Relaxed structures from a DFT study of Al in place of Hf paired with a vacancy of O at the 180° domain wall on (100) in polar orthorhombic (Pca21) Hf0.5Zr0.5O2

They can include metastable forms and reference structures, such as a clean host or a free molecule. Learned potentials proposed many of the starting structures, and made any amorphous part.

The defect with the wall at one place (AlHf31O127Zr32, charge +1), relaxed in r2SCAN+rVV10:
191
Lattice="5.0629 5.039 0 -5.0629 5.039 0 0.1845 -0.3159 42.0486" pbc="T T T"
O -1.283 3.835 0.131
O 3.78 3.835 0.131
O -3.858 6.081 0.467
O 1.205 6.081 0.466
Hf -0.184 2.401 1.155
Hf -0.184 7.44 1.155
Zr -2.672 4.757 1.46
Zr 2.39 4.757 1.46
O -1.012 5.85 2.131
O 4.05 5.85 2.131
O 1.113 3.381 2.481
O 1.113 8.42 2.48
O -1.41 3.414 2.745
O -1.41 8.453 2.745
O -3.477 5.776 3.206
O 1.585 5.776 3.206
Hf -0.16 4.76 3.778
Hf -0.16 9.799 3.778
Zr 2.395 2.382 4.092
Zr 2.395 7.421 4.092
O -0.873 1.382 4.704
O -0.873 6.42 4.704
O 1.133 3.767 5.13
O 1.133 8.806 5.129
O -1.385 3.768 5.361
O 3.678 3.768 5.361
O -3.39 6.451 5.878
O 1.673 6.451 5.878
Hf -0.124 2.418 6.404
Hf -0.124 7.457 6.404
Zr -2.643 4.767 6.726
Zr 2.419 4.766 6.726
O -0.822 5.774 7.31
O 4.24 5.774 7.309
O 1.157 3.398 7.78
O 1.158 8.437 7.779
O -1.358 3.397 7.986
O -1.358 8.436 7.987
O -3.347 5.75 8.525
O 1.716 5.749 8.525
Hf -0.099 4.763 9.028
Hf -0.099 9.802 9.028
Zr 2.44 2.411 9.356
Zr 2.44 7.45 9.355
O -0.789 1.413 9.934
O -0.79 6.45 9.936
O 1.178 3.788 10.418
O 1.178 8.826 10.414
O -1.337 3.789 10.614
O 3.726 3.789 10.615
O -3.322 6.481 11.162
O 1.741 6.479 11.161
Hf -0.076 2.428 11.654
Hf -0.075 7.469 11.654
Zr -2.603 4.775 11.98
Zr 2.461 4.776 11.983
O -0.77 0.743 12.564
O -0.77 5.786 12.57
O 1.197 8.449 13.044
O 1.196 3.407 13.054
O -1.317 3.408 13.244
O -1.315 8.445 13.25
O -3.3 5.759 13.791
O 1.757 5.757 13.791
Hf -0.059 4.775 14.277
Hf -0.054 9.816 14.282
Zr 2.478 2.422 14.607
Zr 2.482 7.459 14.609
O -0.746 1.425 15.199
O -0.766 6.444 15.219
O -3.84 3.794 15.66
O 1.217 3.799 15.686
O -1.292 3.808 15.879
O 3.769 3.801 15.884
O -3.297 6.496 16.423
O 1.767 6.472 16.416
Hf -0.034 2.451 16.911
Hf -0.029 7.482 16.906
Zr -2.552 4.809 17.235
Zr 2.475 4.76 17.235
O -0.788 0.794 17.846
O -0.75 5.85 17.918
O 1.248 8.482 18.247
O 1.232 3.408 18.344
O -1.255 3.448 18.496
O -1.274 8.457 18.537
O 1.755 5.752 19.02
O -3.256 5.788 19.053
Hf 5.037 4.805 19.5
Hf -0.026 4.792 19.575
Zr 2.576 7.402 19.785
Zr 2.542 2.428 19.94
O -0.728 1.405 20.473
O -0.722 6.416 20.727
O -3.797 3.738 20.767
O 1.261 3.796 20.971
O -1.281 3.805 21.133
O 3.882 3.793 21.214
O -3.367 6.444 21.645
O 1.79 6.493 21.583
Al 0.251 7.597 21.743
Hf -0.079 2.443 22.189
Zr -2.769 4.663 22.396
Zr 2.466 4.746 22.521
O -1.047 1.009 23.282
O 0.962 8.401 23.265
O 1.133 3.341 23.622
O -1.372 3.694 23.725
O 3.606 3.478 23.907
O -3.481 5.689 24.081
O 1.35 5.831 24.053
Zr 2.625 7.249 24.836
Hf 0.006 9.634 24.921
Zr 2.496 2.225 25.037
Hf 0.161 4.596 25.132
O -1.352 5.796 25.646
O 3.588 5.761 25.767
O 1.391 8.409 25.997
O 1.409 3.398 26.267
O -1.107 3.326 26.383
O -1.085 8.428 26.447
O 1.093 0.846 26.647
O 1.056 5.805 26.735
Zr -2.358 4.718 27.383
Zr 2.754 4.731 27.494
Hf 0.194 7.365 27.714
Hf 0.204 2.344 27.787
O -1.57 6.369 28.253
O 3.533 6.38 28.324
O -3.603 3.699 28.701
O 1.462 3.708 28.819
O -1.053 3.716 29.009
O 4.018 3.689 29.039
O 0.976 1.289 29.426
O 0.958 6.355 29.434
Zr -2.314 2.356 30.064
Zr -2.303 7.379 30.076
Hf 0.229 4.698 30.39
Hf 0.214 9.74 30.391
O -1.565 5.697 30.897
O 3.494 5.705 30.902
O 1.486 3.334 31.429
O 1.479 8.392 31.4
O -1.032 3.345 31.638
O -1.032 8.387 31.649
O 0.954 0.691 32.094
O 0.958 5.731 32.094
Zr -2.291 4.72 32.694
Zr 2.773 4.719 32.701
Hf 0.247 2.365 33.022
Hf 0.245 7.399 33.021
O -1.556 6.41 33.527
O 3.507 6.411 33.53
O -3.558 3.726 34.047
O 1.504 3.73 34.059
O -1.01 3.728 34.272
O 4.053 3.725 34.276
O 0.98 1.347 34.729
O 0.977 6.387 34.731
Zr -2.271 2.361 35.327
Zr 2.792 2.361 35.33
Hf -4.792 4.712 35.647
Hf 0.271 4.711 35.648
O -1.52 5.718 36.172
O 3.543 5.719 36.172
O 1.532 3.36 36.685
O 1.531 8.401 36.681
O -0.986 3.362 36.921
O -0.986 8.402 36.922
O 1.024 0.711 37.34
O 1.025 5.75 37.34
Zr -2.247 4.747 37.962
Zr 2.816 4.747 37.963
Hf 0.307 2.368 38.275
Hf 0.307 7.406 38.274
O -1.436 1.352 38.842
O -1.436 6.391 38.841
O -3.505 3.712 39.302
O 1.558 3.713 39.303
O -0.965 3.746 39.569
O 4.098 3.746 39.569
O 1.163 1.275 39.914
O 1.163 6.314 39.914
Zr -2.243 2.371 40.594
Zr 2.82 2.371 40.594
Hf -4.731 4.727 40.898
Hf 0.332 4.727 40.898
O -1.055 1.049 41.579
O -1.055 6.088 41.579
O 1.431 3.293 41.918
O 1.431 8.332 41.917

The defect with the wall at one place (AlHf31O127Zr32, charge +1), relaxed in r2SCAN+rVV10:
191
Lattice="5.0629 5.039 0 -5.0629 5.039 0 0.1845 -0.3159 42.0486" pbc="T T T"
O -1.276 3.868 0.137
O 3.787 3.868 0.137
O -3.848 6.125 0.465
O 1.215 6.125 0.465
Hf -0.168 2.449 1.162
Hf -0.168 7.488 1.161
Zr -2.66 4.811 1.459
Zr 2.403 4.811 1.459
O -1.006 5.907 2.132
O 4.056 5.907 2.132
O 1.119 3.447 2.483
O 1.12 8.486 2.483
O -1.401 3.475 2.748
O -1.401 8.514 2.749
O -3.472 5.846 3.203
O 1.591 5.846 3.203
Hf -0.158 4.835 3.779
Hf -0.158 9.873 3.779
Zr 2.393 2.456 4.091
Zr 2.393 7.495 4.091
O -0.871 1.461 4.702
O -0.872 6.5 4.702
O 1.133 3.85 5.13
O 1.133 8.889 5.13
O -1.388 3.852 5.359
O 3.674 3.852 5.359
O -3.397 6.538 5.876
O 1.666 6.538 5.876
Hf -0.129 2.509 6.401
Hf -0.129 7.548 6.401
Zr -2.65 4.855 6.722
Zr 2.413 4.855 6.722
O -0.834 0.832 7.304
O -0.834 5.871 7.304
O 1.145 3.498 7.778
O 1.145 8.537 7.777
O -1.368 3.497 7.982
O -1.368 8.536 7.982
O -3.358 5.853 8.519
O 1.704 5.853 8.519
Hf -0.115 4.875 9.023
Hf 4.948 4.875 9.022
Zr 2.421 2.52 9.349
Zr 2.422 7.558 9.348
O -0.804 1.528 9.926
O -0.805 6.566 9.928
O -3.903 3.906 10.409
O 1.16 3.907 10.412
O -1.359 3.909 10.605
O 3.704 3.909 10.605
O -3.345 6.604 11.154
O 1.718 6.603 11.153
Hf -0.098 2.556 11.645
Hf -0.097 7.597 11.645
Zr -2.627 4.899 11.97
Zr 2.437 4.901 11.972
O -0.799 0.875 12.551
O -0.8 5.918 12.558
O 1.167 3.543 13.045
O 1.168 8.584 13.036
O -1.345 3.544 13.234
O -1.343 8.58 13.239
O -3.329 5.897 13.779
O 1.729 5.896 13.78
Hf -0.092 4.922 14.265
Hf 4.975 4.924 14.27
Zr -2.617 2.564 14.597
Zr 2.442 2.566 14.594
O -0.778 1.579 15.181
O -0.799 6.594 15.206
O -3.876 3.949 15.649
O 1.181 3.953 15.671
O -1.33 3.962 15.868
O 3.728 3.955 15.868
O 1.728 1.616 16.409
O 1.726 6.631 16.402
Hf -0.072 2.614 16.896
Hf -0.069 7.645 16.89
Zr 2.435 4.922 17.218
Zr -2.593 4.969 17.219
O -0.828 0.954 17.813
O -0.796 6.019 17.903
O 1.201 8.65 18.236
O 1.186 3.583 18.323
O -1.302 3.621 18.489
O 3.743 3.589 18.52
O 1.712 5.931 19.01
O -3.305 5.963 19.035
Hf 4.984 4.991 19.479
Hf -0.075 4.974 19.562
Zr -2.551 2.555 19.773
Zr 2.493 2.607 19.917
O -0.786 1.601 20.427
O -0.77 6.6 20.714
O -3.852 3.94 20.755
O 1.212 3.977 20.934
O -1.342 3.999 21.142
O 3.825 3.97 21.187
O 1.638 1.592 21.632
O 1.72 6.703 21.585
Al 0.189 7.806 21.723
Hf -0.125 2.627 22.157
Zr -2.831 4.863 22.398
Zr 2.419 4.958 22.482
O -1.001 1.126 23.169
O 0.872 8.625 23.261
O 1.045 3.575 23.573
O -1.468 3.919 23.766
O 3.495 3.785 23.913
O -3.418 5.917 24.134
O 1.435 6.014 24.102
Hf 4.922 4.926 24.803
Hf -0.037 4.872 24.981
Zr 2.431 7.526 25.028
Zr 2.382 2.526 25.094
O -0.951 6.56 25.554
O -0.958 1.535 25.724
O -3.872 3.835 26.009
O 1.196 3.867 26.207
O -1.32 3.91 26.455
O 3.758 3.932 26.463
O 1.47 1.408 26.74
O 1.496 6.438 26.689
Hf -0.053 7.626 27.422
Hf -0.084 2.565 27.499
Zr -2.649 4.939 27.725
Zr 2.43 4.923 27.78
O -1.273 6.323 28.328
O -1.273 1.264 28.42
O 1.319 8.519 28.714
O 1.327 3.47 28.788
O -1.173 3.723 29.065
O 3.896 3.716 29.06
O -3.689 5.952 29.361
O 1.353 5.964 29.355
Zr -2.287 2.277 30.097
Zr -2.274 7.313 30.086
Hf 0.239 4.616 30.401
Hf 0.226 9.67 30.387
O -1.404 5.727 30.979
O 3.648 5.728 30.994
O 1.517 3.292 31.412
O 1.505 8.346 31.388
O -1.004 3.315 31.679
O -1.001 8.357 31.676
O 1.048 0.676 32.067
O 1.056 5.718 32.066
Zr -2.254 4.698 32.71
Zr 2.815 4.691 32.717
Hf 0.281 2.31 33.029
Hf 0.279 7.348 33.023
O -1.498 6.363 33.569
O 3.568 6.361 33.576
O -3.532 3.686 34.039
O 1.531 3.689 34.051
O -0.981 3.693 34.295
O 4.084 3.69 34.296
O 1.034 1.303 34.726
O 1.028 6.344 34.726
Zr -2.245 2.342 35.341
Zr -2.244 7.381 35.344
Hf -4.77 4.692 35.654
Hf 0.293 4.691 35.654
O -1.482 5.71 36.194
O 3.581 5.71 36.194
O 1.551 3.353 36.687
O 1.551 8.393 36.684
O -0.969 3.354 36.936
O -0.969 8.393 36.937
O 1.05 0.71 37.344
O 1.051 5.75 37.344
Zr -2.227 4.747 37.972
Zr 2.836 4.747 37.973
Hf 0.324 2.364 38.281
Hf 0.324 7.402 38.28
O -1.417 1.351 38.86
O -1.417 6.39 38.859
O -3.497 3.72 39.304
O 1.566 3.721 39.305
O -0.954 3.752 39.578
O 4.109 3.752 39.578
O 1.18 1.286 39.919
O 1.179 6.325 39.919
Zr -2.237 2.389 40.604
Zr 2.826 2.389 40.604
Hf -4.729 4.751 40.899
Hf 0.334 4.751 40.899
O -1.043 1.078 41.591
O -1.043 6.117 41.591
O 1.441 3.332 41.921
O 1.441 8.372 41.92
